Relaxed structures from a DFT study of these cases:
- tricarbonyl(trimethylenemethane)ruthenium adsorbed on a full inhibitor layer of butanethiol (bound by BuSH → C4H9S* + ½ H2; 5.9 per nm²) on bare Mo(110)
- the reaction Ru(tmm)(CO)3 → Ru(tmm)(CO)2* + CO* (Ru(tmm)(CO)3 = tricarbonyl(trimethylenemethane)ruthenium) at a full inhibitor layer of butanethiol (bound by BuSH → C4H9S* + ½ H2; 5.9 per nm²) on bare Mo(110)
- the reaction [C4H9S]* + Ru(tmm)(CO)3 → [C4H9S]Ru(tmm)(CO)2* + CO (Ru(tmm)(CO)3 = tricarbonyl(trimethylenemethane)ruthenium) at a full inhibitor layer of butanethiol (bound by BuSH → C4H9S* + ½ H2; 5.9 per nm²) on bare Mo(110)
- the reaction Ru(tmm)(CO)3 → C7H5O3Ru* + H* (by C-H scission; Ru(tmm)(CO)3 = tricarbonyl(trimethylenemethane)ruthenium) at a full inhibitor layer of butanethiol (bound by BuSH → C4H9S* + ½ H2; 5.9 per nm²) on bare Mo(110)
- tricarbonyl(trimethylenemethane)ruthenium adsorbed on a full inhibitor layer of butanethiol (bound by BuSH → C4H9S* + ½ H2; 5.9 per nm²), less one molecule per cell, on bare Mo(110)
- the reaction Ru(tmm)(CO)3 → C7H5O3Ru* + H* (by C-H scission; Ru(tmm)(CO)3 = tricarbonyl(trimethylenemethane)ruthenium) at a full inhibitor layer of butanethiol (bound by BuSH → C4H9S* + ½ H2; 5.9 per nm²), less one molecule per cell, on bare Mo(110)
- the reaction [C4H9S]* + Ru(tmm)(CO)3 → [C4H9S]Ru(tmm)(CO)2* + CO (Ru(tmm)(CO)3 = tricarbonyl(trimethylenemethane)ruthenium) at a full inhibitor layer of butanethiol (bound by BuSH → C4H9S* + ½ H2; 5.9 per nm²), less one molecule per cell, on bare Mo(110)

They can include metastable forms and reference structures, such as a clean host or a free molecule. Learned potentials proposed many of the starting structures, and made any amorphous part.

A slab (C39H78Mo88O3RuS8), relaxed in r2SCAN+rVV10 with the first 44 atoms held:
217
Lattice="12.9631 0 0 -6.1003 11.8623 0 0 0 32.5" pbc="T T F"
Mo 6.482 0 6
Mo 9.15 0.539 6
Mo 11.819 1.078 6
Mo 1.525 1.618 6
Mo 4.194 2.157 6
Mo 6.863 2.696 6
Mo 9.532 3.235 6
Mo -0.762 3.774 6
Mo 1.906 4.314 6
Mo 4.575 4.853 6
Mo 7.244 5.392 6
Mo -3.05 5.931 6
Mo -0.381 6.47 6
Mo 2.288 7.01 6
Mo 4.957 7.549 6
Mo 7.625 8.088 6
Mo -2.669 8.627 6
Mo 0 9.166 6
Mo 2.669 9.706 6
Mo 5.338 10.245 6
Mo -4.957 10.784 6
Mo -2.288 11.323 6
Mo 0 0 8.223
Mo 2.669 0.539 8.223
Mo 5.338 1.078 8.223
Mo 8.007 1.618 8.223
Mo 10.676 2.157 8.223
Mo 0.381 2.696 8.223
Mo 3.05 3.235 8.223
Mo 5.719 3.774 8.223
Mo 8.388 4.314 8.223
Mo -1.906 4.853 8.223
Mo 0.763 5.392 8.223
Mo 3.431 5.931 8.223
Mo 6.1 6.47 8.223
Mo 8.769 7.01 8.223
Mo -1.525 7.549 8.223
Mo 1.144 8.088 8.223
Mo 3.813 8.627 8.223
Mo 6.482 9.166 8.223
Mo -3.813 9.706 8.223
Mo -1.144 10.245 8.223
Mo 1.525 10.784 8.223
Mo 4.194 11.323 8.223
Mo 11.823 1.111 10.419
Mo 9.48 3.219 10.441
Mo 1.876 4.346 10.436
Mo 7.207 5.362 10.448
Mo 9.901 5.914 10.434
Mo -0.4 6.498 10.376
Mo -2.689 8.602 10.408
Mo 0.007 9.168 10.423
Mo 5.369 10.234 10.429
Mo 9.156 0.525 10.454
Mo 1.538 1.65 10.503
Mo 4.2 2.156 10.468
Mo 6.813 2.687 10.496
Mo -0.784 3.788 10.467
Mo 4.551 4.849 10.473
Mo 2.295 7.039 10.469
Mo 4.974 7.539 10.46
Mo 7.645 8.087 10.467
Mo 2.676 9.714 10.455
Mo -4.939 10.819 10.456
Mo -2.295 11.328 10.499
Mo 0.431 11.846 10.47
Mo -1.955 4.84 12.545
Mo -1.187 10.095 12.54
Mo 4.324 11.37 12.542
Mo 0.068 0.019 12.629
Mo 2.801 0.602 12.647
Mo 10.721 2.183 12.627
Mo 2.888 3.387 12.63
Mo 8.388 4.327 12.589
Mo 0.667 5.396 12.622
Mo 6.047 6.458 12.632
Mo 8.697 6.919 12.598
Mo -1.528 7.513 12.578
Mo 1.078 8.055 12.582
Mo 6.517 9.233 12.595
Mo 5.6 0.799 12.724
Mo 5.659 3.738 12.718
Mo 3.396 5.996 12.711
Mo 3.948 8.641 12.719
Mo 8.111 1.606 12.76
Mo 0.298 2.689 12.79
Mo -3.771 9.637 12.777
Mo 1.55 10.713 12.864
C 2.488 7.486 14.011
S 4.225 2.137 14.132
C 1.543 4.454 14.183
O 2.363 8.854 14.189
S 9.049 0.097 14.414
O 1.637 3.168 14.423
S -3.101 7.964 14.428
S -4.536 11.239 14.419
S 7.341 3.336 14.526
S 5.591 8.136 14.502
S -0.21 10.995 14.52
S 11.889 1.88 14.723
Ru 2.287 5.982 15.379
C 4.041 5.466 15.633
H 7.524 5.386 15.704
H 9.042 4.477 15.818
H -0.959 9.155 15.808
H 2.763 1.725 15.908
C 3.728 2.225 15.899
H -0.491 3.921 15.889
C 7.957 4.409 15.93
H -0.545 5.908 15.895
H 0.064 7.636 15.944
H 5.189 9.912 16.022
H 9.285 1.703 16.105
H 3.541 3.283 16.066
O 5.061 5.146 16.104
H 8.205 7.566 16.09
H 3.907 8.69 16.079
C 4.985 8.844 16.105
C -0.8 10.197 16.082
C -5.263 11.097 16.127
H 6.839 11.768 16.083
C 8.856 0.701 16.153
C -1.114 3.071 16.153
C 0.249 6.593 16.157
C -3.763 8.007 16.16
H 7.339 10.07 16.163
H 7.776 0.8 16.282
H 10.818 3.417 16.261
H -1.78 10.635 16.281
H -3.866 9.071 16.358
H 5.72 1.87 16.646
H 4.584 0.569 16.947
C 4.683 1.653 16.916
H 1.153 9.988 16.882
H 0.979 4.104 17.049
H -1.868 7.63 17.109
H 2.067 8.265 17.099
H 4.473 11.669 17.076
H 0.372 1.917 17.152
C 1.655 4.915 17.246
H -2.969 6.278 17.169
C 1.218 6.271 17.151
C -2.918 7.368 17.24
C 0.182 10.359 17.22
H 2.03 0.608 17.282
H 6.468 3.636 17.25
C 7.522 3.907 17.294
H 5.381 7.138 17.333
C 2.278 7.218 17.274
C 5.595 8.21 17.336
H 6.686 8.307 17.317
H 3.003 10.746 17.307
H -3.449 10.835 17.285
C -4.373 11.422 17.309
C 3.399 11.763 17.265
H 11.697 1.395 17.432
C -0.635 2.286 17.371
H 0.321 11.419 17.452
H 8.078 3.004 17.565
H 2.475 4.694 17.922
H 3.094 6.991 17.949
H 7.117 5.851 18.091
H -0.347 8.55 18.242
C 4.363 2.223 18.297
H 4.568 3.299 18.293
H -1.536 4.876 18.308
C 7.702 4.969 18.372
H 8.746 5.285 18.399
H 9.597 1.662 18.483
H 3.287 2.127 18.485
C -0.249 9.613 18.477
C 9.256 0.627 18.59
C -3.398 7.87 18.604
H 3.972 8.842 18.599
C 5.065 8.843 18.618
H -3.272 8.957 18.617
H 5.362 9.893 18.647
C -5.103 11.146 18.622
H 6.912 11.694 18.619
H 10.259 3.627 18.748
H 8.489 7.692 18.697
H 7.602 10.084 18.67
H 8.175 0.685 18.76
C -0.626 2.967 18.751
H -1.245 9.959 18.78
H 0.343 3.437 18.93
C -1.704 4.014 18.958
H 6.219 1.649 19.249
H 1.716 9.398 19.349
H 4.922 0.464 19.43
C 5.144 1.534 19.405
H -0.725 2.182 19.509
C 0.732 9.784 19.627
H 11.017 0 19.692
H -1.597 7.313 19.688
C 9.93 0.014 19.808
H 6.231 4.218 19.781
C 7.288 4.494 19.757
C -2.682 7.268 19.804
C -4.29 11.536 19.848
H 2.026 0.744 19.855
H -2.954 6.222 19.944
H 5.239 7.08 19.868
C 5.553 8.128 19.87
H 6.644 8.14 19.935
H 0.847 10.835 19.901
H -3.333 11.006 19.872
H -1.698 4.373 19.989
H 3.501 10.851 19.98
H 7.865 3.615 20.059
H 4.906 1.948 20.387
H 7.447 5.271 20.507
H 0.402 9.239 20.514
H 9.703 0.594 20.705
H -2.946 7.803 20.72
H 5.161 8.594 20.776
H -4.824 11.296 20.769

A slab (C32H72Mo88S8), relaxed in r2SCAN+rVV10 with the first 44 atoms held:
200
Lattice="12.9631 0 0 -6.1003 11.8623 0 0 0 27.5" pbc="T T F"
Mo 6.482 0 6
Mo 9.15 0.539 6
Mo 11.819 1.078 6
Mo 1.525 1.618 6
Mo 4.194 2.157 6
Mo 6.863 2.696 6
Mo 9.532 3.235 6
Mo -0.762 3.774 6
Mo 1.906 4.314 6
Mo 4.575 4.853 6
Mo 7.244 5.392 6
Mo -3.05 5.931 6
Mo -0.381 6.47 6
Mo 2.288 7.01 6
Mo 4.957 7.549 6
Mo 7.625 8.088 6
Mo -2.669 8.627 6
Mo 0 9.166 6
Mo 2.669 9.706 6
Mo 5.338 10.245 6
Mo -4.957 10.784 6
Mo -2.288 11.323 6
Mo 0 0 8.223
Mo 2.669 0.539 8.223
Mo 5.338 1.078 8.223
Mo 8.007 1.618 8.223
Mo 10.676 2.157 8.223
Mo 0.381 2.696 8.223
Mo 3.05 3.235 8.223
Mo 5.719 3.774 8.223
Mo 8.388 4.314 8.223
Mo -1.906 4.853 8.223
Mo 0.763 5.392 8.223
Mo 3.431 5.931 8.223
Mo 6.1 6.47 8.223
Mo 8.769 7.01 8.223
Mo -1.525 7.549 8.223
Mo 1.144 8.088 8.223
Mo 3.813 8.627 8.223
Mo 6.482 9.166 8.223
Mo -3.813 9.706 8.223
Mo -1.144 10.245 8.223
Mo 1.525 10.784 8.223
Mo 4.194 11.323 8.223
Mo 11.793 1.095 10.412
Mo -0.755 3.757 10.436
Mo 1.896 4.337 10.437
Mo 4.548 4.867 10.431
Mo 7.27 5.371 10.416
Mo 2.311 7 10.424
Mo 4.971 7.556 10.449
Mo 7.61 8.089 10.443
Mo -0.003 9.167 10.448
Mo 5.358 10.226 10.434
Mo -4.963 10.776 10.448
Mo -2.305 11.346 10.424
Mo 6.495 0.012 10.5
Mo 9.14 0.515 10.451
Mo 1.542 1.622 10.467
Mo 4.188 2.155 10.481
Mo 6.859 2.701 10.457
Mo 9.538 3.227 10.508
Mo -3.038 5.951 10.455
Mo -0.394 6.461 10.502
Mo -2.661 8.624 10.458
Mo 2.653 9.715 10.454
Mo 6.833 11.85 12.548
Mo 5.272 1.054 12.626
Mo 10.679 2.154 12.61
Mo 0.401 2.709 12.58
Mo 5.752 3.797 12.591
Mo 8.412 4.365 12.618
Mo 0.838 5.41 12.595
Mo 3.439 5.888 12.624
Mo 6.113 6.467 12.565
Mo 8.771 7.006 12.594
Mo 1.199 8.033 12.592
Mo 3.813 8.63 12.571
Mo -3.792 9.693 12.555
Mo -1.173 10.275 12.565
Mo 4.188 11.334 12.581
Mo 2.612 0.507 12.716
Mo 3.078 3.253 12.664
Mo 7.977 1.604 12.787
Mo -1.894 4.862 12.76
Mo -1.454 7.594 12.777
Mo 6.498 9.181 12.759
Mo 1.479 10.731 12.768
S -0.003 9.164 14.334
S 7.191 3.259 14.412
S -2.749 6.379 14.428
S 5.181 7.693 14.377
S -5.194 10.68 14.413
S 8.926 0.017 14.462
S 3.648 1.81 14.516
S -1.059 3.276 14.457
H 10.938 1.544 15.816
H 1.647 1.999 15.801
H 5.905 10.698 15.864
C 11.043 2.62 15.973
H 10.045 3.066 15.953
H 5.547 3.697 16.031
C 6.922 11.054 16.04
H 0.04 0.285 16.063
C 2.67 1.767 16.108
C 6.537 3.252 16.139
C -2.428 6.142 16.231
H 5.381 6.217 16.23
C 5.522 7.3 16.166
C -0.109 9.195 16.186
H 2.724 10.272 16.218
H -0.639 11.275 16.244
C 2.991 11.331 16.23
H -1.339 6.147 16.333
H 6.586 7.519 16.298
H -2.006 10.195 16.316
H 6.409 2.199 16.399
H 4.063 11.402 16.429
H 2.716 0.738 16.477
H 10.17 5.141 16.466
H -0.493 8.216 16.48
H 0.919 9.282 16.546
H 3.247 3.753 16.662
C -0.981 10.329 16.684
H 7.521 5.031 16.824
H -2.836 8.186 16.779
H 3.596 7.832 16.939
H 8.773 7.096 16.979
H 7.244 0.197 17.064
C 3.202 2.758 17.124
C -3.104 7.175 17.104
H 4.793 9.112 17.063
H 8.59 1.32 17.178
H -0.219 2.348 17.229
C -1.144 2.933 17.236
H -0.838 3.985 17.236
C 7.362 3.999 17.16
C 4.651 8.031 17.163
C 8.319 0.262 17.259
H 8.353 3.544 17.26
C 7.508 10.495 17.319
H 4.229 2.489 17.387
H 7.399 9.406 17.351
H -4.38 10.701 17.365
H 1.386 3.251 18.156
C -0.95 10.396 18.208
H 0.06 0.367 18.429
H 4.748 0.653 18.415
C 2.361 2.825 18.396
H 5.656 4.442 18.378
H 5.718 10.962 18.406
H 10.725 1.581 18.499
C 11.032 2.632 18.506
H 10.108 3.221 18.498
C 6.643 3.986 18.506
H 0.09 10.466 18.539
C 6.795 11.144 18.508
H -2.792 11.508 18.494
C -2.736 6.974 18.572
C 4.972 7.598 18.592
H -1.326 9.453 18.616
H 4.845 6.513 18.674
H -1.655 7.115 18.695
C 2.526 11.624 18.669
H 2.173 1.808 18.765
H 6.456 2.947 18.799
H 6.033 7.793 18.791
H 2.208 10.58 18.759
C -1.741 11.561 18.783
H 3.612 11.612 18.812
H -2.938 5.934 18.852
H 3.212 4.671 19.15
H -3.311 8.957 19.235
H 7.579 5.748 19.339
H 8.391 7.751 19.41
C 3.014 3.652 19.495
C -3.496 7.913 19.495
H 3.055 8.107 19.464
H 6.897 0.633 19.65
C 7.4 4.706 19.61
C 4.117 8.294 19.641
H 4.271 9.375 19.618
H 8.346 1.637 19.712
C 7.984 0.606 19.759
H -0.251 2.312 19.845
C -1.148 2.932 19.778
H 3.968 3.216 19.804
H -0.827 3.977 19.8
H 8.373 4.241 19.794
C 7.258 10.68 19.881
H -1.696 11.58 19.875
H 7.09 9.611 20.02
H -4.639 10.869 20.025
H 2.374 3.72 20.377
H 6.844 4.696 20.55
H -3.22 7.772 20.542
H 4.355 7.945 20.648
H 11.213 2.746 20.67
H 6.717 11.206 20.671
H 8.21 0.216 20.753

A slab (C39H78Mo88O3RuS8), relaxed in r2SCAN+rVV10 with the first 44 atoms held:
217
Lattice="12.9631 0 0 -6.1003 11.8623 0 0 0 32.5" pbc="T T F"
Mo 6.482 0 6
Mo 9.15 0.539 6
Mo 11.819 1.078 6
Mo 1.525 1.618 6
Mo 4.194 2.157 6
Mo 6.863 2.696 6
Mo 9.532 3.235 6
Mo -0.762 3.774 6
Mo 1.906 4.314 6
Mo 4.575 4.853 6
Mo 7.244 5.392 6
Mo -3.05 5.931 6
Mo -0.381 6.47 6
Mo 2.288 7.01 6
Mo 4.957 7.549 6
Mo 7.625 8.088 6
Mo -2.669 8.627 6
Mo 0 9.166 6
Mo 2.669 9.706 6
Mo 5.338 10.245 6
Mo -4.957 10.784 6
Mo -2.288 11.323 6
Mo 0 0 8.223
Mo 2.669 0.539 8.223
Mo 5.338 1.078 8.223
Mo 8.007 1.618 8.223
Mo 10.676 2.157 8.223
Mo 0.381 2.696 8.223
Mo 3.05 3.235 8.223
Mo 5.719 3.774 8.223
Mo 8.388 4.314 8.223
Mo -1.906 4.853 8.223
Mo 0.763 5.392 8.223
Mo 3.431 5.931 8.223
Mo 6.1 6.47 8.223
Mo 8.769 7.01 8.223
Mo -1.525 7.549 8.223
Mo 1.144 8.088 8.223
Mo 3.813 8.627 8.223
Mo 6.482 9.166 8.223
Mo -3.813 9.706 8.223
Mo -1.144 10.245 8.223
Mo 1.525 10.784 8.223
Mo 4.194 11.323 8.223
Mo 9.143 0.504 10.443
Mo 11.792 1.092 10.401
Mo -0.731 3.775 10.45
Mo 1.907 4.318 10.442
Mo 4.561 4.846 10.426
Mo 7.252 5.364 10.443
Mo -3.04 5.941 10.45
Mo 7.606 8.097 10.424
Mo -2.66 8.617 10.429
Mo 5.346 10.237 10.445
Mo -4.968 10.787 10.426
Mo -2.319 11.351 10.407
Mo 1.546 1.62 10.461
Mo 4.197 2.145 10.469
Mo 6.89 2.684 10.461
Mo 9.544 3.253 10.497
Mo -0.408 6.479 10.514
Mo 2.27 6.994 10.462
Mo 4.969 7.566 10.465
Mo -0.003 9.173 10.463
Mo 2.658 9.696 10.503
Mo 0.388 11.853 10.451
Mo 8.762 7.03 12.541
Mo -3.802 9.693 12.542
Mo -1.193 10.268 12.507
Mo 6.81 11.856 12.547
Mo 5.283 1.052 12.586
Mo 7.98 1.628 12.62
Mo 10.644 2.102 12.589
Mo 0.366 2.655 12.591
Mo 5.792 3.767 12.619
Mo 3.455 5.89 12.604
Mo 6.07 6.522 12.624
Mo 3.806 8.593 12.622
Mo 4.194 11.351 12.631
Mo 2.619 0.482 12.707
Mo 3.012 3.18 12.707
Mo 8.435 4.409 12.703
Mo -1.541 7.556 12.68
Mo 6.536 9.207 12.727
Mo -1.825 4.778 12.772
Mo 0.78 5.38 12.751
Mo 1.244 7.983 12.762
Mo 1.518 10.8 12.77
H 5.081 5.23 13.646
C 2.517 4.896 14.224
S 0.031 9.508 14.319
S 7.259 3.145 14.42
S -2.994 6.122 14.399
S -5.04 10.77 14.366
S 3.794 1.663 14.484
S -1.11 3.07 14.48
S 5.5 7.931 14.498
H 2.942 3.982 14.698
C 0.958 6.7 14.676
H 1.787 7.468 14.735
S 2.916 11.531 14.684
C 1.486 5.409 15.05
H 0.098 6.981 15.276
H 11.325 1.126 15.734
H 3.83 9.509 15.684
H 10.071 2.337 15.92
H 7.451 7.968 15.878
H 1.935 1.711 15.953
C 11.151 2.179 15.967
H 2.118 9.681 16.034
C 3.063 10.219 15.995
C 2.974 1.422 16.133
H 6.477 6.5 16.085
C 6.443 7.59 16.065
H -1.327 8.901 16.142
C -0.333 9.353 16.126
H 6.336 10.654 16.113
C -5.604 11.036 16.132
H 0.446 0.261 16.219
H 5.732 3.23 16.206
C 6.774 3.543 16.151
H 6.781 4.632 16.192
C 0.971 4.768 16.241
C 9.743 5.66 16.188
H 3.016 0.349 16.314
H 1.245 3.719 16.323
H 10.167 4.659 16.266
H -0.11 4.887 16.331
H 8.662 5.603 16.325
H -0.99 11.384 16.404
H 0.382 8.64 16.552
H 0.685 11.112 16.836
C -0.313 10.666 16.878
H 3.621 3.274 17.001
H -1.512 6.705 16.981
H -3.021 7.62 17.043
H 7.554 1.836 17.203
H 8.652 3.209 17.152
C -2.588 6.62 17.172
H 8.151 9.346 17.219
H -3.732 10.715 17.164
C 3.595 2.214 17.26
H -0.134 2.452 17.295
C -1.221 2.569 17.311
C 7.6 2.93 17.261
O 4.521 5.401 17.255
H 4.753 7.822 17.342
C 5.807 8.1 17.337
C -4.786 10.437 17.258
C 3.391 10.889 17.312
H 4.453 11.143 17.313
H 4.633 1.894 17.397
C 3.434 5.806 17.383
H 5.835 9.19 17.386
H 2.861 11.847 17.378
H -1.403 3.625 17.531
Ru 1.655 6.037 17.917
H 11.438 0.662 18.213
H 10.06 1.718 18.348
C -0.716 10.405 18.332
C 11.152 1.693 18.415
H 1.782 2.351 18.399
H 6.499 6.408 18.432
H -1.783 10.162 18.368
H 3.548 9.083 18.466
H 1.985 9.843 18.542
C 3.059 10.055 18.537
H 0.753 0.164 18.587
C 2.819 2.036 18.564
C 7.087 3.42 18.614
H 7.09 4.514 18.611
C -2.797 6.148 18.611
C 6.497 7.493 18.557
H 7.549 7.801 18.575
C -5.325 10.933 18.602
H 6.039 3.134 18.727
H -2.322 5.169 18.738
H -0.198 9.508 18.691
H 6.595 10.616 18.707
H 2.787 0.971 18.819
H 9.096 6 18.795
H 5.205 0.622 18.934
C 0.646 5.097 19.18
C -0.401 11.568 19.259
H 0.674 11.759 19.277
C 1.988 7.174 19.373
H 3.453 3.889 19.486
H -1.145 7.253 19.459
H -2.691 8.105 19.538
C -2.217 7.125 19.623
C 3.392 2.827 19.732
H 8.931 3.284 19.747
H -3.486 10.773 19.748
H 7.939 1.828 19.821
C 11.586 2.054 19.823
C 7.903 2.92 19.795
C -4.53 10.458 19.809
C 3.456 10.735 19.839
H -0.293 1.999 19.936
H 4.8 7.467 19.901
C 5.825 7.84 19.877
H -4.546 9.37 19.895
H 4.534 10.91 19.879
H 2.971 11.71 19.941
H 4.389 2.475 20.004
H 5.787 8.919 20.04
H 11.295 3.069 20.093
O 0.331 4.489 20.119
H -0.719 11.361 20.282
O 2.118 7.773 20.355
H 11.134 1.37 20.546
H 2.753 2.73 20.612
H -2.355 6.768 20.645
H 7.474 3.258 20.74
H 6.361 7.398 20.719
H 3.181 10.126 20.7
H -4.945 10.867 20.732

A slab (C39H78Mo88O3RuS8), relaxed in r2SCAN+rVV10 with the first 44 atoms held:
217
Lattice="12.9631 0 0 -6.1003 11.8623 0 0 0 32.5" pbc="T T F"
Mo 6.482 0 6
Mo 9.15 0.539 6
Mo 11.819 1.078 6
Mo 1.525 1.618 6
Mo 4.194 2.157 6
Mo 6.863 2.696 6
Mo 9.532 3.235 6
Mo -0.762 3.774 6
Mo 1.906 4.314 6
Mo 4.575 4.853 6
Mo 7.244 5.392 6
Mo -3.05 5.931 6
Mo -0.381 6.47 6
Mo 2.288 7.01 6
Mo 4.957 7.549 6
Mo 7.625 8.088 6
Mo -2.669 8.627 6
Mo 0 9.166 6
Mo 2.669 9.706 6
Mo 5.338 10.245 6
Mo -4.957 10.784 6
Mo -2.288 11.323 6
Mo 0 0 8.223
Mo 2.669 0.539 8.223
Mo 5.338 1.078 8.223
Mo 8.007 1.618 8.223
Mo 10.676 2.157 8.223
Mo 0.381 2.696 8.223
Mo 3.05 3.235 8.223
Mo 5.719 3.774 8.223
Mo 8.388 4.314 8.223
Mo -1.906 4.853 8.223
Mo 0.763 5.392 8.223
Mo 3.431 5.931 8.223
Mo 6.1 6.47 8.223
Mo 8.769 7.01 8.223
Mo -1.525 7.549 8.223
Mo 1.144 8.088 8.223
Mo 3.813 8.627 8.223
Mo 6.482 9.166 8.223
Mo -3.813 9.706 8.223
Mo -1.144 10.245 8.223
Mo 1.525 10.784 8.223
Mo 4.194 11.323 8.223
Mo 9.146 0.505 10.437
Mo 11.79 1.099 10.397
Mo 6.876 2.688 10.447
Mo 1.904 4.31 10.448
Mo 4.56 4.845 10.427
Mo 7.254 5.377 10.432
Mo 7.614 8.086 10.434
Mo -2.668 8.618 10.442
Mo 5.352 10.224 10.433
Mo -4.968 10.784 10.424
Mo -2.315 11.352 10.405
Mo 6.511 0.003 10.473
Mo 1.54 1.619 10.467
Mo 4.195 2.142 10.465
Mo 9.534 3.238 10.504
Mo -0.744 3.769 10.459
Mo -3.037 5.951 10.462
Mo -0.406 6.475 10.522
Mo 2.28 6.992 10.457
Mo 4.977 7.563 10.464
Mo 0.001 9.168 10.453
Mo 2.653 9.692 10.482
Mo 12.907 0.001 12.546
Mo -3.806 9.695 12.533
Mo -1.21 10.305 12.499
Mo 5.275 1.056 12.596
Mo 10.641 2.135 12.605
Mo 0.338 2.657 12.606
Mo 5.783 3.749 12.595
Mo 8.42 4.385 12.613
Mo 3.474 5.881 12.595
Mo 6.102 6.527 12.632
Mo 8.777 6.999 12.598
Mo 3.813 8.593 12.635
Mo 4.202 11.342 12.566
Mo 2.596 0.484 12.702
Mo 3.024 3.162 12.701
Mo 0.79 5.359 12.739
Mo -1.483 7.645 12.712
Mo 6.539 9.217 12.723
Mo 1.478 10.741 12.748
Mo 7.958 1.609 12.77
Mo -1.879 4.841 12.806
Mo 1.296 7.95 12.753
H 5.089 5.233 13.615
C 2.57 4.863 14.199
S -0.011 9.379 14.281
S 7.248 3.247 14.421
S -2.731 6.422 14.434
S 5.405 7.964 14.448
S -5.085 10.768 14.387
S 3.779 1.627 14.486
S -1.165 3.165 14.485
S 2.831 11.839 14.455
H 3.013 3.952 14.666
C 0.994 6.63 14.672
H 1.796 7.422 14.752
C 1.533 5.341 15.029
H 0.112 6.882 15.246
H 11.049 1.343 15.798
H 9.92 2.695 15.886
H 1.921 1.543 15.955
C 10.973 2.417 15.982
H 7.137 8.142 16.049
H 2.898 10.052 16.024
H 6.123 10.729 15.959
H 0.176 0.374 16.054
C 2.977 1.328 16.137
H 5.646 3.458 16.139
C 6.131 7.724 16.135
C -0.047 9.236 16.12
C 3.076 11.124 16.148
C 7.124 11.147 16.068
C 6.666 3.078 16.169
C 1.05 4.661 16.215
C -2.545 6.046 16.233
H 6.21 6.639 16.215
H 3.097 0.261 16.314
H 6.638 2 16.339
H 1.398 3.633 16.292
H -0.033 4.685 16.291
H 9.976 5.055 16.345
H 4.145 11.258 16.331
H -1.467 5.962 16.394
H -0.373 8.221 16.355
H 0.99 9.33 16.452
H -1.989 10.072 16.467
H -0.696 11.257 16.522
C -0.957 10.23 16.802
H 3.619 3.209 16.956
H 7.447 4.88 17.038
H -2.866 8.056 16.953
H 1.203 11.624 17.087
H 8.527 3.499 17.177
C 7.476 3.8 17.223
C -3.155 7.03 17.209
H 8.715 6.986 17.153
H 4.302 7.958 17.239
H 8.565 0.959 17.295
C 3.532 2.167 17.269
C -1.413 2.771 17.343
O 4.472 5.361 17.313
C 5.344 8.285 17.298
H 5.324 9.376 17.265
C -5.159 10.665 17.334
C 2.274 11.745 17.267
H -0.348 2.52 17.375
C 3.387 5.791 17.379
H 7.832 9.575 17.371
H -4.122 11.002 17.364
H 4.544 1.831 17.516
H -1.479 3.843 17.545
Ru 1.589 6.071 17.811
H 10.847 0.931 18.161
H 1.684 2.571 18.285
C -0.827 10.013 18.31
C 10.805 1.99 18.422
H 9.746 2.265 18.391
H 0.172 0.457 18.452
C 2.648 2.104 18.513
H -1.143 8.993 18.546
H 6.004 10.91 18.479
C 7.049 11.23 18.541
C 6.91 3.492 18.609
H 5.867 3.814 18.64
C -2.674 6.684 18.62
H 6.054 6.722 18.582
H -1.581 6.766 18.644
C 5.97 7.813 18.611
H 2.389 10.045 18.577
H 0.229 10.054 18.584
C 2.66 11.103 18.599
H 6.992 8.196 18.667
H 3.75 11.118 18.702
H 2.44 1.061 18.762
H 6.905 2.405 18.755
H -2.889 5.629 18.822
H -2.673 10.958 18.907
H 4.822 0.169 18.958
C 0.573 5.184 19.099
C 1.729 7.433 19.101
C -1.611 11.007 19.143
H 3.438 3.863 19.493
H -3.156 8.611 19.497
H 7.693 5.242 19.617
C 3.269 2.807 19.712
C 7.688 4.156 19.735
C -3.287 7.547 19.711
H 0.947 11.81 19.736
C 11.325 2.19 19.837
H 8.728 3.821 19.759
H 8.605 7.362 19.813
C 2.036 11.777 19.812
H 8.489 0.944 19.915
H -0.566 1.997 19.905
H 4.222 7.729 19.88
C 5.191 8.224 19.851
H 5.015 9.302 19.879
C -5.362 10.848 19.908
H 4.228 2.353 19.98
O 0.219 4.598 20.04
O 1.704 8.219 19.952
H 7.682 9.767 20.024
H -4.374 11.278 20.08
H 11.171 3.214 20.177
H -1.499 10.806 20.211
H 10.814 1.518 20.531
H 2.612 2.752 20.582
H 7.245 3.93 20.707
H -2.822 7.343 20.677
H 2.286 11.239 20.727
H 6.945 11.218 20.698
H 5.731 7.953 20.761
